Relaxed crystal structures

NiPdSi2 (P21/m), relaxed in r2SCAN:
{"group": "P2_1/m", "cell": {"a": 5.359, "b": 3.41, "c": 5.86, "beta": 90.45}, "sites": [["Ni", "2e", 0.0071, 0.25, 0.3098], ["Pd", "2e", 0.5031, 0.25, 0.1958], ["Si", "2e", 0.1587, 0.25, 0.9208], ["Si", "2e", 0.704, 0.25, 0.578]]}

BaNi3Si2 (P63/mmc), relaxed in r2SCAN:
{"group": "P6_3/mmc", "cell": {"a": 3.948, "c": 14.931}, "sites": [["Ba", "2b", 0, 0, 0.25], ["Ni", "2a", 0, 0, 0], ["Ni", "4f", "1/3", "2/3", 0.0733], ["Si", "4f", "1/3", "2/3", 0.5806]]}

MgNiSi2 (P21/m), relaxed in r2SCAN:
{"group": "P2_1/m", "cell": {"a": 3.695, "b": 3.645, "c": 8.851, "beta": 98.38}, "sites": [["Mg", "2e", 0.1423, 0.25, 0.2223], ["Ni", "2e", 0.3086, 0.25, 0.6645], ["Si", "2e", 0.4212, 0.25, 0.9217], ["Si", "2e", 0.7498, 0.25, 0.4999]]}

Ni2PdSi4 (R-3m), relaxed in r2SCAN:
{"group": "R-3m", "cell": {"a": 3.672, "c": 24.405}, "sites": [["Ni", "6c", 0, 0, 0.1033], ["Pd", "3a", 0, 0, 0], ["Si", "6c", 0, 0, 0.1974], ["Si", "6c", 0, 0, 0.3953]]}

BaNi3Si2 (C2/m), relaxed in r2SCAN:
{"group": "C2/m", "cell": {"a": 14.787, "b": 3.877, "c": 7.915, "beta": 113.05}, "sites": [["Ba", "4i", 0.3557, 0, 0.4379], ["Ni", "4i", 0.4614, 0, 0.1103], ["Ni", "4i", 0.912, 0, 0.8698], ["Ni", "4i", 0.8128, 0, 0.0498], ["Si", "4i", 0.3203, 0, 0.8676], ["Si", "4i", 0.974, 0, 0.2495]]}

Li2NiSi (P63/mmc), relaxed in r2SCAN:
{"group": "P6_3/mmc", "cell": {"a": 3.903, "c": 8.504}, "sites": [["Ni", "2b", 0, 0, 0.25], ["Si", "2c", "1/3", "2/3", 0.25], ["Li", "4f", "1/3", "2/3", 0.584]]}
